Relaxed structures: Fm-3m Al(100) on I41/amd HfSiO4(101)

11 cells of Al(100) on 3 of HfSiO4(101), with [013] along [010]; the film is strained by +4.9% and −4.5% in the plane and +0.1% along its normal. The learned potential PET-MAD placed the film on the substrate, for up to three pairs of terminations. DFT then relaxed up to 6 Å on each side of the interface, with the rest of the substrate held and the rest of the film rigid, and the same atoms of each slab alone.

The interface (Al66Hf30O120Si30), relaxed in r2SCAN+rVV10:
246
Lattice="-3.8999 5.2712 0 -8.737 -10.5424 0 0 0 48" pbc="T T F"
O -8.768 -8.944 7.385
O -11.118 -5.77 7.384
O -5.606 -5.77 7.384
O -7.156 -3.673 7.385
O -3.993 -0.499 7.384
O -5.543 1.599 7.385
Hf -9.748 -7.213 7.555
Hf -8.136 -1.941 7.555
Hf -2.623 -1.942 7.555
O -9.76 -3.145 7.844
O -4.248 -3.145 7.844
O -2.636 2.126 7.844
Si -12.359 -5.066 8.125
Si -6.846 -5.066 8.125
Si -5.234 0.205 8.125
O -8.188 -6.057 8.202
O -6.575 -0.786 8.202
O -1.063 -0.786 8.202
Si -9.682 -3.084 9.422
Si -4.17 -3.084 9.422
Si -2.558 2.187 9.422
O -9.96 -7.368 9.568
O -8.348 -2.097 9.568
O -2.836 -2.097 9.568
O -12.233 -4.971 9.804
O -6.721 -4.971 9.804
O -5.108 0.3 9.804
O -7.049 -7.775 10.232
O -9.5 -4.466 10.232
O -3.987 -4.466 10.232
O -5.436 -2.503 10.232
O -2.375 0.805 10.232
O -3.824 2.768 10.232
Hf -8.432 -6.237 10.52
Hf -6.819 -0.965 10.52
Hf -1.307 -0.966 10.52
Hf -11.247 -4.242 11.593
Hf -5.735 -4.241 11.593
Hf -4.123 1.03 11.593
O -8.776 -8.005 11.943
O -10.223 -6.051 11.943
O -7.164 -2.734 11.943
O -8.611 -0.78 11.943
O -3.099 -0.78 11.943
O -5.551 2.537 11.943
O -7.47 -5.527 12.206
O -5.858 -0.256 12.206
O -0.346 -0.256 12.206
Si -10.087 -7.463 12.716
O -9.779 -3.157 12.696
O -4.267 -3.157 12.696
Si -8.475 -2.192 12.716
Si -2.963 -2.192 12.716
O -2.654 2.115 12.696
Si -7.331 -5.424 13.819
O -11.539 -4.459 13.838
O -6.027 -4.459 13.838
Si -5.719 -0.153 13.819
Si -0.206 -0.153 13.819
O -4.415 0.812 13.838
O -9.948 -7.36 14.329
O -8.336 -2.089 14.329
O -2.823 -2.089 14.329
O -7.192 -6.83 14.616
O -8.635 -4.879 14.616
O -5.58 -1.559 14.616
O -7.023 0.392 14.616
O -1.51 0.392 14.616
O -3.967 3.712 14.616
Hf -10.087 -3.385 14.922
Hf -4.575 -3.385 14.922
Hf -2.963 1.886 14.922
Hf -8.944 -6.617 16.025
Hf -7.331 -1.346 16.025
Hf -1.819 -1.346 16.025
O -7.939 -8.443 16.331
O -10.396 -5.122 16.331
O -4.883 -5.122 16.331
O -6.327 -3.171 16.331
O -3.271 0.149 16.331
O -4.714 2.1 16.331
O -9.083 -2.642 16.617
O -3.571 -2.642 16.617
O -1.958 2.63 16.617
O -7.491 -5.542 17.108
Si -11.7 -4.578 17.127
Si -6.187 -4.578 17.127
O -5.879 -0.271 17.108
O -0.367 -0.271 17.108
Si -4.575 0.693 17.127
Si -10.556 -7.81 18.23
O -9.252 -6.845 18.25
Si -8.944 -2.539 18.23
Si -3.431 -2.539 18.23
O -7.639 -1.574 18.25
O -2.127 -1.574 18.25
O -11.56 -4.475 18.74
O -6.048 -4.475 18.74
O -4.436 0.797 18.74
O -6.348 -7.265 19.027
O -8.804 -3.945 19.027
O -3.292 -3.945 19.027
O -4.735 -1.994 19.027
O -1.68 1.326 19.027
O -3.123 3.277 19.027
Hf -7.8 -5.771 19.333
Hf -6.187 -0.499 19.333
Hf -0.675 -0.5 19.333
Hf -10.556 -3.731 20.436
Hf -5.044 -3.731 20.436
Hf -3.431 1.54 20.436
O -8.108 -7.508 20.742
O -9.551 -5.557 20.742
O -6.496 -2.237 20.742
O -7.939 -0.286 20.742
O -2.427 -0.286 20.742
O -4.883 3.034 20.742
O -12.307 -5.027 21.029
O -6.795 -5.027 21.029
O -5.183 0.244 21.029
Si -9.412 -6.964 21.539
O -9.104 -2.657 21.519
O -3.591 -2.657 21.519
Si -7.8 -1.692 21.539
Si -2.288 -1.692 21.539
O -1.979 2.614 21.519
Si -12.168 -4.925 22.642
Si -6.656 -4.925 22.642
Si -5.044 0.347 22.642
O -10.864 -3.96 22.661
O -5.352 -3.96 22.661
O -3.74 1.311 22.661
O -9.279 -6.868 23.157
O -7.669 -1.595 23.159
O -2.149 -1.593 23.151
O -6.524 -6.34 23.417
O -7.951 -4.376 23.447
O -4.909 -1.063 23.43
O -6.36 0.89 23.41
O -0.853 0.88 23.409
O -3.285 4.212 23.435
Hf -3.89 -2.875 23.736
Hf -9.412 -2.887 23.767
Hf -2.285 2.379 23.765
Hf -8.278 -6.151 24.84
Hf -6.68 -0.844 24.846
Hf -1.139 -0.837 24.836
O -9.72 -4.648 25.141
O -4.191 -4.592 25.134
O -2.615 0.634 25.147
O -7.222 -7.936 25.158
O -5.676 -2.663 25.158
O -4.015 2.621 25.17
O -9.943 -7.531 25.501
O -2.857 -2.157 25.467
O -8.462 -2.068 25.526
O -12.366 -4.973 25.847
O -5.236 0.261 25.842
O -6.758 -5.098 25.876
Si -5.504 -4.078 25.908
Si -11.004 -4.074 25.963
Si -3.903 1.203 25.956
Si -9.876 -7.344 27.129
O -8.583 -6.328 27.11
Si -2.728 -2.001 27.074
O -1.453 -1.024 27.141
Si -8.275 -2.011 27.153
O -6.974 -1.015 27.151
O -5.345 -3.994 27.525
O -10.887 -4.021 27.552
O -3.834 1.232 27.559
O -11.228 -6.747 27.705
O -8.011 -3.447 27.798
O -4.126 -1.539 27.785
O -6.568 1.87 27.94
Hf -12.47 -5.272 28.044
Hf -7.156 -5.188 28.022
O -9.562 -8.621 28.107
O -5.605 -6.697 28.09
Hf -5.442 0.093 28.054
Al -4.391 -3.152 28.786
Al -9.637 -1.971 29.919
Al -9.493 -8.48 29.998
Al -10.717 -4.451 30.527
Al -8.132 -6.154 30.649
Al -1.54 -0.443 30.643
Al -7.855 0.11 30.632
Al -3.007 3.533 30.605
Al -6.576 -3.873 30.673
Al -5.453 -1.38 30.679
Al -4.118 0.989 30.664
Al -8.651 -4.232 32.538
Al -7.391 -1.895 32.515
Al -7.329 -8.039 32.569
Al -9.895 -6.611 32.62
Al -6 -5.74 32.553
Al -4.703 -3.334 32.595
Al -3.489 -0.933 32.557
Al -6.086 0.526 32.642
Al -2.257 1.505 32.572
Al -4.892 2.924 32.558
Al -12.39 -5.174 32.65
Al -9.159 -8.536 34.604
Al -7.922 -6.15 34.615
Al -10.488 -4.732 34.623
Al -6.674 -3.786 34.566
Al -2.865 -2.825 34.606
Al -9.29 -2.346 34.571
Al -5.466 -1.372 34.584
Al -1.646 -0.415 34.615
Al -8.028 0.047 34.609
Al -4.178 0.999 34.603
Al -3.035 3.42 34.596
Al -7.253 -8.089 36.582
Al -9.82 -6.652 36.582
Al -6.019 -5.693 36.582
Al -12.387 -5.214 36.582
Al -8.586 -4.256 36.582
Al -4.785 -3.297 36.582
Al -7.352 -1.86 36.582
Al -3.551 -0.901 36.582
Al -6.118 0.536 36.582
Al -2.317 1.495 36.582
Al -4.884 2.932 36.582
Al -9.153 -8.569 38.593
Al -7.919 -6.173 38.593
Al -10.486 -4.735 38.593
Al -6.685 -3.777 38.593
Al -2.884 -2.818 38.593
Al -9.252 -2.339 38.593
Al -5.451 -1.381 38.593
Al -1.65 -0.422 38.593
Al -8.018 0.057 38.593
Al -4.217 1.015 38.593
Al -2.983 3.411 38.593
Al -7.252 -8.089 40.622
Al -9.819 -6.651 40.622
Al -6.018 -5.693 40.622
Al -12.386 -5.214 40.622
Al -8.585 -4.255 40.622
Al -4.784 -3.297 40.622
Al -7.351 -1.859 40.622
Al -3.55 -0.901 40.622
Al -6.117 0.537 40.622
Al -2.316 1.495 40.622
Al -4.883 2.933 40.622

The strained slab of Fm-3m Al(100) alone (Al66), relaxed in r2SCAN+rVV10:
66
Lattice="-3.8999 5.2712 0 -8.737 -10.5424 0 0 0 24" pbc="T T F"
Al -9.124 -8.574 6.98
Al -7.89 -6.178 6.98
Al -10.457 -4.74 6.98
Al -6.656 -3.782 6.98
Al -2.855 -2.823 6.98
Al -9.223 -2.344 6.98
Al -5.422 -1.386 6.98
Al -1.621 -0.427 6.98
Al -7.989 0.052 6.98
Al -4.188 1.01 6.98
Al -2.954 3.406 6.98
Al -7.223 -8.095 9
Al -9.79 -6.657 9
Al -5.989 -5.699 9
Al -12.357 -5.219 9
Al -8.556 -4.261 9
Al -4.755 -3.302 9
Al -7.322 -1.865 9
Al -3.521 -0.906 9
Al -6.088 0.531 9
Al -2.287 1.489 9
Al -4.854 2.927 9
Al -9.124 -8.574 11.015
Al -7.89 -6.178 11.015
Al -10.457 -4.74 11.015
Al -6.656 -3.782 11.015
Al -2.855 -2.823 11.015
Al -9.223 -2.344 11.015
Al -5.422 -1.386 11.015
Al -1.621 -0.427 11.015
Al -7.989 0.052 11.015
Al -4.188 1.01 11.015
Al -2.954 3.406 11.015
Al -7.224 -8.095 13.007
Al -9.791 -6.657 13.007
Al -5.99 -5.699 13.007
Al -12.358 -5.219 13.007
Al -8.557 -4.261 13.007
Al -4.756 -3.303 13.007
Al -7.323 -1.865 13.007
Al -3.522 -0.907 13.007
Al -6.089 0.531 13.007
Al -2.288 1.489 13.007
Al -4.855 2.927 13.007
Al -9.124 -8.574 15.019
Al -7.89 -6.178 15.019
Al -10.457 -4.74 15.019
Al -6.656 -3.782 15.019
Al -2.855 -2.824 15.019
Al -9.223 -2.344 15.019
Al -5.422 -1.386 15.019
Al -1.621 -0.428 15.019
Al -7.989 0.052 15.019
Al -4.188 1.01 15.019
Al -2.954 3.406 15.019
Al -7.222 -8.094 17.048
Al -9.789 -6.656 17.048
Al -5.988 -5.698 17.048
Al -12.356 -5.219 17.048
Al -8.555 -4.26 17.048
Al -4.754 -3.302 17.048
Al -7.321 -1.864 17.048
Al -3.52 -0.906 17.048
Al -6.087 0.532 17.048
Al -2.286 1.49 17.048
Al -4.853 2.928 17.048
